Relaxed structures from a DFT study of interstitial H in amorphous In2O3

They can include metastable forms and reference structures, such as a clean host or a free molecule. Learned potentials proposed many of the starting structures, and made any amorphous part.

A periodic cell (1 H, 72 In and 108 O atoms, charge +1), relaxed in r2SCAN:
181
Lattice="13.4625 0 0 0 13.4625 0 0 0 13.4625" pbc="T T T"
In 5.382 3.252 0.052
O 11.744 6.855 0.18
O 7.269 7.052 0.21
In 0.691 2.926 0.291
O 12.46 9.54 0.29
O 9.548 4.627 0.55
In 6.982 13.415 0.547
In 4.888 10.389 0.632
O 1.087 7.236 0.67
O 2.814 10.682 0.716
In 5.31 6.714 0.808
In 12.421 0.105 0.863
O 5.367 1.23 0.899
O 12.574 4.175 0.895
In 8.387 10.632 0.875
O 10.901 1.653 0.969
O 8.199 1.596 1.183
O 0.238 11.898 1.188
In 10.828 8.344 1.264
O 2.505 3.257 1.529
O 6.615 4.139 1.469
O 2.923 0.173 1.612
In 8.145 5.783 1.606
O 3.404 6.284 1.617
In 12.937 6.056 1.766
In 2.636 8.375 1.797
O 5.789 11.981 1.756
O 8.405 12.399 1.911
O 0.066 1.712 1.971
In 9.701 0.467 2.364
In 12.805 10.204 2.378
In 2.039 11.778 2.383
In 11.769 2.907 2.507
O 9.604 7.137 2.504
O 4.628 9.227 2.509
O 6.255 6.464 2.741
O 10.633 10.038 2.673
In 4.72 0.147 2.786
In 7.799 2.906 2.762
O 12.56 7.961 2.813
O 7.77 9.792 2.803
In 1.958 1.7 2.938
In 2.814 4.79 2.93
O 1.339 9.77 2.854
O 11.493 13.025 2.912
O 0.952 5.724 3.19
O 9.79 2.25 3.509
O 11.889 4.808 3.508
In 6.327 8.371 3.473
O 8.329 4.843 3.587
In 7.092 11.665 3.664
O 1.316 13.295 3.732
O 3.663 11.767 3.769
O 6.456 0.198 3.875
O 2.684 7.937 4.07
In 9.523 8.63 4.064
O 6.31 2.991 4.153
In 10.12 5.487 4.341
In 0.596 7.782 4.276
O 3.626 1.233 4.366
O 1.879 3.358 4.362
O 12.813 11.223 4.413
In 10.698 11.525 4.409
O 12.474 2.139 4.497
O 4.185 4.974 4.493
In 6.316 5.068 4.454
In 12.927 0.044 4.574
In 3.854 9.75 4.554
O 8.813 12.385 4.673
In 0.15 4.48 4.807
O 7.776 7.891 4.935
O 5.897 10.624 5.206
O 10.631 7.181 5.291
O 5.077 8.017 5.298
In 2.807 12.9 5.308
In 6.522 1.472 5.505
In 3.426 6.6 5.636
O 10.172 9.919 5.623
In 10.72 2.042 5.659
O 1.129 6.266 5.724
In 3.28 2.977 5.895
O 11.195 13.248 5.882
O 10.274 4.126 6.029
O 2.448 10.407 6.039
O 13.222 8.719 6.068
O 8.604 1.761 6.188
In 0.29 10.755 6.276
O 0.927 12.801 6.34
In 6.754 8.881 6.43
O 6.844 4.773 6.547
In 8.794 13.07 6.631
O 13.103 4.046 6.709
O 5.048 2.243 6.826
In 11.146 8.509 6.791
O 6.719 13.376 6.999
O 3.759 4.835 7.125
O 3.965 12.788 7.095
O 2.004 1.894 7.188
In 8.568 3.799 7.267
In 5.774 11.502 7.303
O 2.949 7.542 7.443
H 6.746 6.561 7.523
In 0.688 7.249 7.541
O 7.645 10.498 7.478
In 11.538 4.997 7.635
O 11.55 1.771 7.72
In 2.92 9.645 7.946
O 5.02 9.6 7.896
O 6.988 7.387 7.999
In 0.194 2.556 8.099
In 5.462 3.96 8.067
O 12.091 6.99 8.054
O 12.633 11.132 8.076
In 11.732 13.098 8.129
In 2.029 13.362 8.124
O 9.621 5.358 8.345
O 9.726 12.431 8.303
In 5.198 0.648 8.409
O 10.031 8.676 8.609
O 1.118 8.921 8.727
O 1.135 5.644 8.845
O 0.172 0.394 8.946
O 8.876 2.576 8.938
In 3.125 5.977 8.895
In 9.105 10.51 9.017
O 2.24 11.395 9.125
O 12.27 3.889 9.315
O 6.943 4.766 9.397
O 5.753 2.275 9.476
In 8.324 6.397 9.488
O 5.651 12.236 9.511
O 3.411 0.611 9.614
In 5.798 8.63 9.619
In 10.77 2.502 9.777
In 0.247 10.409 9.831
O 4.107 4.387 9.876
O 1.186 2.793 10.023
In 11.272 7.581 9.952
O 4.323 7.18 10.141
O 11.321 0.581 10.414
In 3.203 2.568 10.427
O 7.53 9.706 10.376
In 7.51 2.74 10.464
In 3.711 12.017 10.543
In 0.376 4.771 10.551
O 6.859 7.151 10.834
O 4.521 9.968 10.816
O 9.999 11.202 10.788
O 12.278 9.088 10.945
In 13.435 0.377 10.986
In 5.629 5.408 11.051
O 12.423 6.227 11.174
O 9.608 6.934 11.166
In 6.522 11.278 11.367
O 13.142 11.751 11.39
O 1.824 6.864 11.501
In 3.195 8.462 11.514
O 10.438 3.586 11.579
In 9.751 13.12 11.589
O 8.608 1.416 11.73
O 1.421 9.582 11.686
O 2.245 12.858 11.9
O 6.734 3.814 12.017
In 8.026 8.301 12.166
O 3.871 2.271 12.337
O 1.361 4.26 12.35
In 11.366 10.594 12.253
In 10.808 5.429 12.445
In 0.011 7.905 12.385
O 4.947 12.259 12.441
O 7.952 12.273 12.569
O 0.06 1.166 12.816
O 4.548 5.271 12.872
In 1.223 11.27 12.865
In 3.68 0.384 13.146
In 9.45 2.681 13.217
In 2.46 5.782 13.179
O 6.738 9.898 13.15
O 10.931 12.45 13.237
O 9.594 9.327 13.252
O 4.085 8.323 13.451

A periodic cell (1 H, 72 In and 108 O atoms, charge +1), relaxed in HSE06:
181
Lattice="13.4625 0 0 0 13.4625 0 0 0 13.4625" pbc="T T T"
In 5.392 3.241 0.025
O 4.017 8.335 0.091
O 11.717 6.841 0.227
O 7.233 7.08 0.232
In 0.64 2.924 0.302
O 12.416 9.511 0.296
O 9.494 4.643 0.502
O 3.033 11.169 0.518
In 6.975 13.428 0.516
O 1.062 7.142 0.707
In 5.298 6.672 0.83
In 4.888 10.319 0.758
In 12.428 0.093 0.856
O 5.39 1.25 0.898
In 8.331 10.655 0.855
O 10.911 1.638 0.983
O 12.558 4.161 0.969
O 8.214 1.606 1.141
O 0.258 11.897 1.131
In 10.791 8.369 1.242
O 6.602 4.165 1.443
O 2.416 3.297 1.548
O 2.946 0.291 1.629
In 8.147 5.811 1.604
O 3.405 6.211 1.634
O 5.785 12.005 1.727
In 12.919 6.045 1.8
In 2.605 8.203 1.898
O 8.398 12.414 1.898
O 0.046 1.692 1.979
In 9.703 0.461 2.347
In 2.09 11.845 2.297
In 12.875 10.153 2.356
In 11.767 2.878 2.544
O 9.591 7.169 2.489
O 4.593 9.19 2.572
O 1.47 9.829 2.578
In 7.819 2.927 2.699
O 10.672 9.996 2.692
In 4.737 0.184 2.775
O 6.255 6.47 2.761
O 12.633 7.97 2.849
O 7.706 9.816 2.764
In 1.938 1.713 2.938
O 11.484 13.009 2.909
In 2.769 4.767 2.971
O 0.917 5.699 3.253
O 9.775 2.235 3.49
In 6.33 8.371 3.498
O 11.874 4.779 3.558
O 8.335 4.851 3.568
In 7.095 11.665 3.667
O 1.311 13.293 3.698
O 3.648 11.769 3.754
O 6.437 0.168 3.898
O 6.347 2.957 4.101
O 2.587 7.951 4.112
In 9.557 8.605 4.074
O 3.608 1.247 4.347
O 1.866 3.345 4.397
In 6.296 5.014 4.422
In 10.109 5.432 4.389
In 0.525 7.669 4.383
O 12.856 11.171 4.368
In 10.731 11.491 4.387
In 12.933 0.02 4.542
O 12.457 2.112 4.515
O 4.174 5.009 4.487
In 3.833 9.764 4.563
O 8.832 12.319 4.681
In 0.127 4.428 4.851
O 7.782 7.969 4.947
O 5.882 10.626 5.217
O 10.63 7.143 5.297
O 5.048 8.033 5.299
In 2.809 12.923 5.266
In 6.559 1.475 5.49
O 10.235 9.886 5.607
In 10.724 1.994 5.692
In 3.419 6.606 5.655
O 1.117 6.219 5.803
In 3.256 2.946 5.922
O 11.244 13.207 5.861
O 10.273 4.08 6.052
O 13.221 8.695 6.128
O 2.433 10.348 6.052
O 8.626 1.714 6.211
In 0.299 10.743 6.254
O 0.954 12.777 6.303
In 6.73 8.905 6.441
O 6.846 4.707 6.505
In 8.771 13.008 6.623
O 13.071 4.034 6.747
O 5.048 2.236 6.774
In 11.144 8.473 6.804
O 6.714 13.361 6.958
O 3.767 4.816 7.133
O 3.945 12.795 7.055
O 1.961 1.887 7.178
In 8.569 3.804 7.27
In 5.756 11.503 7.302
O 2.951 7.515 7.466
O 7.64 10.506 7.487
H 6.718 6.602 7.558
In 0.693 7.235 7.612
O 11.561 1.728 7.73
In 11.511 4.988 7.667
O 5.012 9.596 7.919
In 5.472 3.94 8.044
O 6.981 7.423 8.014
In 2.922 9.63 7.954
In 0.167 2.527 8.106
O 12.091 6.97 8.089
O 12.693 11.135 8.067
In 11.752 13.069 8.109
In 2.028 13.352 8.093
O 9.581 5.433 8.272
O 9.752 12.399 8.269
In 5.198 0.652 8.357
O 10.076 8.712 8.621
O 1.157 8.903 8.782
O 0.185 0.374 8.941
O 1.158 5.658 8.924
In 3.147 5.951 8.907
O 8.93 2.678 8.972
In 9.098 10.509 9.027
O 2.269 11.399 9.122
O 12.239 3.881 9.321
O 5.875 2.261 9.355
O 6.91 4.805 9.379
O 5.636 12.229 9.42
O 3.423 0.673 9.544
In 8.306 6.396 9.493
In 5.776 8.646 9.65
In 10.786 2.473 9.828
In 0.272 10.41 9.828
O 4.103 4.339 9.876
O 1.139 2.779 10.032
In 11.278 7.603 9.975
O 4.311 7.183 10.167
O 11.341 0.564 10.422
O 7.508 9.726 10.398
In 3.137 2.56 10.465
In 7.523 2.723 10.456
In 3.738 12.097 10.499
In 0.323 4.75 10.561
O 6.851 7.156 10.843
O 10.012 11.197 10.788
O 4.522 9.993 10.86
In 0.001 0.377 10.98
In 5.612 5.402 11.033
O 12.308 9.088 10.959
O 9.602 6.936 11.149
O 12.418 6.243 11.201
In 6.492 11.295 11.373
O 13.166 11.749 11.366
O 10.543 3.583 11.627
O 1.842 6.906 11.575
In 3.205 8.488 11.572
In 9.768 13.106 11.592
O 8.688 1.439 11.69
O 1.431 9.592 11.765
O 2.225 12.961 11.807
O 6.697 3.795 11.97
In 7.987 8.314 12.176
In 11.402 10.607 12.24
O 5.047 12.551 12.209
O 3.846 2.275 12.355
O 1.308 4.256 12.354
In 10.786 5.46 12.447
In 0.029 7.907 12.423
O 7.957 12.274 12.564
O 0.028 1.177 12.807
In 1.284 11.351 12.812
O 4.542 5.282 12.863
In 3.676 0.36 13.15
In 9.512 2.676 13.213
In 2.446 5.738 13.181
O 6.673 9.93 13.153
O 10.956 12.444 13.217
O 9.533 9.336 13.258

A periodic cell (72 In and 108 O atoms), relaxed in r2SCAN:
180
Lattice="13.4625 0 0 0 13.4625 0 0 0 13.4625" pbc="T T T"
In 5.38 3.25 0.048
O 4.079 8.304 0.007
O 11.731 6.831 0.17
In 0.692 2.915 0.298
O 7.281 7.096 0.267
O 12.462 9.522 0.285
O 9.529 4.639 0.508
In 6.957 13.391 0.529
O 1.083 7.22 0.674
In 4.901 10.369 0.655
O 2.838 10.697 0.696
In 5.322 6.699 0.823
In 12.431 0.092 0.859
O 5.369 1.24 0.913
O 12.589 4.146 0.94
In 8.397 10.611 0.886
O 10.91 1.647 0.957
O 8.201 1.577 1.14
O 0.248 11.882 1.178
In 10.829 8.328 1.262
O 2.502 3.243 1.532
O 6.62 4.151 1.451
O 2.931 0.17 1.616
In 8.154 5.784 1.615
O 3.409 6.261 1.625
In 12.928 6.042 1.76
In 2.646 8.345 1.808
O 5.78 11.98 1.767
O 8.391 12.387 1.905
O 0.066 1.686 1.977
In 9.701 0.447 2.325
In 12.814 10.187 2.368
In 2.054 11.765 2.373
In 11.769 2.885 2.522
O 9.616 7.123 2.517
O 4.635 9.205 2.521
In 7.805 2.886 2.717
O 10.633 10.029 2.654
In 4.729 0.16 2.8
O 6.253 6.45 2.77
O 12.564 7.951 2.808
O 1.353 9.755 2.83
O 7.771 9.774 2.807
In 1.955 1.684 2.94
In 2.798 4.775 2.936
O 11.494 13.017 2.9
O 0.942 5.717 3.191
O 9.779 2.221 3.488
O 11.878 4.796 3.52
In 6.329 8.358 3.519
O 8.336 4.81 3.574
In 7.082 11.644 3.669
O 1.314 13.272 3.721
O 3.665 11.754 3.767
O 6.441 0.164 3.92
O 6.27 2.927 4.055
O 2.686 7.921 4.072
In 9.521 8.624 4.066
In 0.599 7.76 4.274
O 3.604 1.227 4.363
O 1.858 3.345 4.363
In 6.306 4.999 4.424
In 10.11 5.467 4.361
O 12.822 11.204 4.389
In 10.706 11.52 4.39
O 12.459 2.123 4.504
O 4.173 4.94 4.497
In 12.933 0.033 4.569
In 3.862 9.737 4.567
O 8.815 12.355 4.663
In 0.136 4.472 4.815
O 7.789 7.896 4.96
O 5.893 10.587 5.194
O 10.634 7.167 5.293
O 5.072 8.006 5.317
In 2.8 12.883 5.3
In 6.547 1.506 5.509
In 3.444 6.588 5.647
O 10.2 9.914 5.604
In 10.698 1.988 5.661
O 1.13 6.25 5.724
In 3.27 2.971 5.894
O 11.22 13.216 5.871
O 10.281 4.09 6.028
O 2.434 10.406 6.027
O 13.23 8.706 6.057
O 8.617 1.69 6.197
In 0.283 10.748 6.263
O 0.917 12.798 6.331
O 6.855 4.531 6.45
In 6.766 8.807 6.515
In 8.732 12.955 6.643
O 13.106 4.054 6.724
O 5.028 2.232 6.819
In 11.162 8.507 6.779
O 6.684 13.382 6.988
O 3.754 4.84 7.126
O 3.94 12.786 7.088
O 1.991 1.893 7.185
In 8.589 3.769 7.281
In 5.752 11.498 7.26
O 2.933 7.544 7.437
O 7.682 10.606 7.414
In 0.688 7.232 7.542
In 11.523 4.987 7.64
O 11.553 1.759 7.719
In 2.902 9.649 7.943
O 4.975 9.662 7.905
In 5.478 3.983 8.034
O 12.09 6.979 8.047
In 0.19 2.553 8.104
O 12.641 11.13 8.066
In 11.733 13.09 8.112
In 2.022 13.356 8.118
O 6.971 7.625 8.178
O 9.735 12.44 8.318
In 5.19 0.646 8.399
O 9.609 5.354 8.35
O 10.073 8.723 8.587
O 1.099 8.92 8.716
O 0.171 0.389 8.943
O 8.885 2.547 8.941
O 1.145 5.641 8.857
In 3.136 5.995 8.902
In 9.082 10.512 9.02
O 2.229 11.396 9.135
O 12.271 3.877 9.315
O 6.946 4.75 9.379
In 8.227 6.477 9.351
O 5.728 2.281 9.471
O 5.651 12.25 9.514
O 3.402 0.61 9.605
In 5.815 8.637 9.618
In 10.772 2.487 9.786
In 0.241 10.407 9.828
O 4.11 4.402 9.877
In 11.254 7.587 9.933
O 1.197 2.788 10.03
O 4.301 7.208 10.152
O 11.34 0.58 10.432
In 3.228 2.57 10.406
In 7.498 2.74 10.444
O 7.554 9.729 10.415
In 3.725 12.021 10.536
In 0.371 4.766 10.554
O 10.026 11.204 10.778
O 6.835 7.126 10.902
O 12.279 9.081 10.942
O 4.545 9.987 10.857
In 13.45 0.376 10.983
In 5.64 5.402 11.047
O 9.579 6.94 11.107
O 12.411 6.231 11.155
In 6.52 11.284 11.373
O 13.15 11.749 11.393
O 1.819 6.866 11.51
In 3.207 8.466 11.524
O 10.489 3.58 11.585
In 9.759 13.114 11.585
O 8.639 1.428 11.695
O 1.425 9.575 11.682
O 2.259 12.855 11.894
O 6.73 3.795 12.011
In 8.024 8.291 12.159
O 3.863 2.276 12.335
In 11.369 10.585 12.252
O 1.339 4.268 12.364
In 10.747 5.47 12.382
In 0.011 7.891 12.377
O 4.984 12.313 12.449
O 7.966 12.278 12.56
O 0.083 1.15 12.82
O 4.553 5.266 12.876
In 1.237 11.267 12.854
In 3.679 0.391 13.149
In 9.47 2.68 13.197
In 2.466 5.778 13.177
O 9.598 9.313 13.249
O 6.739 9.909 13.167
O 10.934 12.44 13.244

A periodic cell (1 H, 72 In and 108 O atoms, charge -1), relaxed in r2SCAN:
181
Lattice="13.4625 0 0 0 13.4625 0 0 0 13.4625" pbc="T T T"
In 5.38 3.228 0.12
O 4.06 8.313 0.084
O 11.744 6.825 0.223
O 7.311 6.984 0.152
In 0.719 2.914 0.274
O 12.458 9.498 0.309
O 2.999 11.031 0.535
In 6.867 13.378 0.453
O 9.601 4.491 0.656
O 1.095 7.161 0.701
O 12.53 4.184 0.784
In 5.366 6.692 0.826
In 4.917 10.294 0.759
In 8.405 10.623 0.845
In 12.412 0.093 0.869
O 10.856 1.613 0.927
O 5.345 1.29 1.029
O 8.14 1.53 1.133
In 10.81 8.345 1.246
O 0.26 11.906 1.163
O 2.489 3.229 1.519
O 6.65 4.172 1.467
In 8.207 5.777 1.59
O 3.449 6.209 1.626
O 2.918 0.241 1.652
In 12.958 6.054 1.788
O 5.748 11.987 1.77
In 2.63 8.208 1.908
O 8.351 12.373 1.908
O 0.027 1.765 1.961
In 9.676 0.401 2.316
In 2.106 11.796 2.318
In 12.859 10.177 2.379
In 11.684 2.87 2.472
O 9.628 7.125 2.505
O 4.58 9.177 2.585
In 7.818 2.879 2.708
O 6.329 6.501 2.734
O 1.444 9.8 2.652
O 10.655 10.016 2.664
In 4.732 0.18 2.841
O 12.6 7.959 2.818
O 7.764 9.762 2.788
In 2.811 4.727 2.934
O 11.5 13.016 2.909
In 1.922 1.684 2.954
O 0.941 5.624 3.184
O 9.765 2.186 3.47
O 11.871 4.763 3.451
O 8.36 4.809 3.567
In 6.318 8.382 3.553
In 7.099 11.65 3.647
O 1.294 13.27 3.707
O 3.655 11.744 3.778
O 6.441 0.156 3.961
O 6.29 2.944 4.054
O 2.579 7.903 4.101
In 9.512 8.62 4.06
In 0.502 7.658 4.347
O 3.589 1.211 4.399
O 1.879 3.321 4.364
O 4.239 5.014 4.407
In 6.349 5.024 4.399
In 10.127 5.446 4.367
O 12.853 11.154 4.41
In 10.735 11.493 4.402
O 12.456 2.126 4.495
In 3.821 9.726 4.627
In 12.943 13.461 4.607
O 8.843 12.354 4.651
In 0.096 4.348 4.814
O 7.784 7.913 4.986
O 5.912 10.596 5.176
O 10.653 7.158 5.268
O 5.041 8.011 5.312
In 2.765 12.852 5.304
In 6.568 1.534 5.516
In 3.414 6.524 5.605
O 10.18 9.896 5.607
In 10.696 1.947 5.667
O 0.974 6.154 5.721
In 3.244 2.883 5.936
O 11.234 13.206 5.877
O 10.302 4.062 6.01
O 13.164 8.677 6.053
O 2.471 10.415 6.11
O 8.629 1.689 6.196
O 0.895 12.745 6.336
O 6.896 4.606 6.44
In 0.316 10.675 6.356
In 6.759 8.901 6.5
In 8.687 12.853 6.658
O 5.093 2.322 6.846
O 13.106 3.999 6.758
In 11.139 8.478 6.797
O 3.564 4.711 7.025
O 6.68 13.449 7.002
O 1.938 1.788 7.141
O 3.935 12.856 7.07
In 8.589 3.727 7.268
O 2.792 7.556 7.253
In 5.725 11.586 7.253
O 7.72 10.752 7.373
In 0.648 7.199 7.544
O 11.543 1.754 7.737
In 11.516 4.941 7.658
O 5.033 9.73 7.834
In 5.432 4.221 7.985
In 0.209 2.517 8.129
O 12.062 6.924 8.104
In 2.946 9.538 8.067
O 12.623 11.179 8.099
In 11.715 13.097 8.133
In 2.014 13.301 8.126
O 7.138 7.862 8.222
O 9.585 5.327 8.312
H 5.145 6.196 8.333
In 5.168 0.745 8.379
O 9.722 12.471 8.354
O 0.956 9.041 8.52
O 10.168 8.791 8.603
O 8.882 2.494 8.935
O 1.28 5.767 8.928
In 3.288 6.179 8.86
O 0.178 0.4 8.958
In 9.085 10.511 9.02
O 2.27 11.378 9.187
In 8.173 6.475 9.295
O 12.289 3.861 9.352
O 7.028 4.68 9.436
O 5.573 2.402 9.527
O 5.659 12.326 9.458
O 3.383 0.662 9.577
In 5.788 8.75 9.593
O 3.776 8.104 9.702
In 10.769 2.47 9.792
In 0.212 10.403 9.835
O 1.275 2.833 10.001
O 4.062 4.585 10.049
In 11.197 7.527 10.003
O 11.349 0.571 10.449
In 3.32 2.638 10.407
In 7.453 2.634 10.396
O 7.521 9.782 10.424
In 0.447 4.785 10.504
In 3.77 12.155 10.528
O 10.065 11.176 10.77
O 9.371 7.082 10.944
O 6.497 7.173 10.887
In 13.461 0.38 10.989
O 12.291 9.021 10.969
In 5.782 5.231 11.129
O 4.622 10.245 11.119
O 12.424 6.164 11.23
In 6.513 11.339 11.417
O 13.145 11.76 11.39
O 10.478 3.483 11.636
O 1.929 6.954 11.575
In 3.214 8.661 11.619
In 9.783 13.071 11.588
O 8.579 1.327 11.655
O 1.378 9.621 11.726
O 2.282 12.947 11.87
O 6.838 3.638 12.095
In 7.958 8.278 12.087
In 11.375 10.545 12.262
O 3.839 2.338 12.382
O 1.316 4.313 12.373
In 0.045 7.882 12.404
O 5.256 12.788 12.365
O 8.04 12.195 12.617
In 11.182 5.082 12.715
O 0.08 1.151 12.829
In 1.259 11.357 12.83
O 4.621 5.239 12.911
In 3.673 0.439 13.192
In 9.302 2.628 13.167
In 2.527 5.772 13.155
O 9.583 9.29 13.226
O 6.717 9.883 13.207
O 10.948 12.403 13.256

A periodic cell (1 H, 72 In and 108 O atoms, charge -1), relaxed in HSE06:
181
Lattice="13.4625 0 0 0 13.4625 0 0 0 13.4625" pbc="T T T"
In 5.4 3.231 0.094
O 4.052 8.323 0.101
O 7.295 7.003 0.155
In 0.693 2.92 0.275
O 11.744 6.825 0.255
O 12.422 9.497 0.316
O 3.025 11.075 0.547
In 6.866 13.38 0.462
O 9.577 4.504 0.609
O 1.086 7.158 0.716
O 12.532 4.194 0.828
In 5.353 6.692 0.818
In 4.908 10.295 0.804
In 12.429 0.089 0.863
O 10.882 1.614 0.939
In 8.356 10.622 0.851
O 5.361 1.306 1.031
O 8.161 1.53 1.101
O 0.27 11.902 1.145
In 10.781 8.358 1.223
O 6.663 4.17 1.448
O 2.442 3.249 1.532
In 8.206 5.789 1.572
O 3.438 6.204 1.618
O 2.936 0.256 1.654
In 12.963 6.072 1.815
O 5.748 12.002 1.781
In 2.625 8.195 1.923
O 8.357 12.376 1.912
O 0.027 1.754 1.954
In 9.687 0.401 2.288
In 2.104 11.808 2.317
In 12.865 10.148 2.374
In 11.702 2.848 2.508
O 9.607 7.154 2.476
O 4.573 9.176 2.609
O 1.451 9.807 2.611
In 7.847 2.889 2.666
O 6.325 6.5 2.725
O 10.666 9.989 2.678
In 4.736 0.194 2.837
O 7.716 9.782 2.774
In 1.919 1.694 2.944
In 2.793 4.737 2.94
O 12.626 7.959 2.856
O 11.486 12.997 2.894
O 0.937 5.631 3.208
O 9.755 2.175 3.443
O 11.875 4.739 3.486
O 8.371 4.821 3.547
In 6.316 8.372 3.551
In 7.095 11.65 3.664
O 1.289 13.284 3.691
O 3.625 11.742 3.794
O 6.406 0.129 3.995
O 6.34 2.915 4.029
O 2.57 7.907 4.113
In 9.528 8.594 4.06
O 3.574 1.224 4.376
O 1.873 3.327 4.372
In 6.345 4.981 4.361
O 4.247 5.056 4.373
In 10.13 5.399 4.394
In 0.508 7.665 4.385
O 12.855 11.148 4.392
In 10.732 11.476 4.396
O 12.426 2.084 4.492
In 3.823 9.74 4.641
In 12.934 13.444 4.571
O 8.836 12.305 4.684
In 0.109 4.373 4.838
O 7.779 7.977 4.983
O 5.899 10.616 5.207
O 10.623 7.124 5.276
O 5.042 8.034 5.312
In 2.768 12.892 5.291
In 6.589 1.528 5.515
In 3.45 6.543 5.604
O 10.215 9.865 5.586
In 10.703 1.915 5.697
O 0.935 6.166 5.75
In 3.222 2.87 5.947
O 11.262 13.183 5.863
O 10.298 4.027 6.023
O 13.171 8.688 6.088
O 2.457 10.361 6.127
O 8.64 1.663 6.211
In 0.326 10.689 6.325
O 0.92 12.743 6.316
O 6.894 4.562 6.41
In 6.753 8.927 6.502
In 8.659 12.817 6.675
O 5.083 2.304 6.808
O 13.075 3.98 6.756
In 11.142 8.453 6.789
O 3.582 4.699 6.996
O 6.672 13.444 7.007
O 1.917 1.784 7.139
O 3.916 12.859 7.061
In 8.589 3.733 7.265
O 2.797 7.532 7.258
In 5.705 11.591 7.27
O 7.705 10.759 7.406
In 0.65 7.199 7.573
O 11.556 1.723 7.745
In 11.505 4.938 7.67
O 5.02 9.738 7.853
In 5.437 4.201 7.961
In 0.202 2.516 8.133
O 12.06 6.913 8.116
In 2.944 9.515 8.072
O 12.693 11.193 8.095
In 11.734 13.076 8.098
In 1.999 13.297 8.124
O 7.138 7.883 8.218
O 9.566 5.363 8.259
H 5.146 6.172 8.325
O 9.756 12.432 8.32
In 5.149 0.75 8.36
O 10.216 8.829 8.597
O 0.995 8.987 8.605
In 3.297 6.165 8.854
O 0.179 0.406 8.979
O 8.909 2.553 8.95
O 1.292 5.777 8.951
In 9.086 10.503 9.033
O 2.271 11.38 9.177
O 12.274 3.858 9.345
In 8.159 6.478 9.277
O 7.019 4.694 9.415
O 5.63 12.343 9.45
O 5.607 2.403 9.47
O 3.376 0.684 9.559
In 5.789 8.749 9.593
O 3.797 8.076 9.724
In 10.777 2.46 9.81
In 0.237 10.398 9.838
O 1.279 2.879 9.975
O 4.057 4.564 10.04
In 11.202 7.549 10.008
In 3.298 2.636 10.415
In 7.452 2.643 10.38
O 7.501 9.793 10.438
O 11.325 0.564 10.454
In 0.43 4.792 10.501
In 3.764 12.161 10.504
O 10.055 11.178 10.782
O 9.355 7.125 10.898
O 6.498 7.167 10.88
In 13.393 0.354 10.996
O 12.3 9.025 10.986
In 5.761 5.236 11.101
O 4.604 10.258 11.108
O 12.417 6.172 11.244
In 6.486 11.332 11.444
O 13.17 11.745 11.389
O 8.621 1.362 11.626
O 1.928 6.975 11.613
In 3.218 8.664 11.625
In 9.764 13.066 11.593
O 10.574 3.461 11.67
O 1.39 9.626 11.762
O 2.327 12.937 11.877
O 6.8 3.647 12.048
In 7.946 8.276 12.079
In 11.386 10.56 12.257
O 3.851 2.329 12.376
O 1.284 4.327 12.383
In 0.053 7.89 12.418
O 5.288 12.818 12.371
O 8.028 12.206 12.618
In 11.215 5.078 12.75
O 0.088 1.15 12.816
In 1.297 11.372 12.83
O 4.615 5.246 12.904
In 3.696 0.434 13.194
In 9.365 2.614 13.16
In 2.516 5.769 13.16
O 9.543 9.306 13.233
O 6.682 9.902 13.213
O 10.978 12.427 13.222
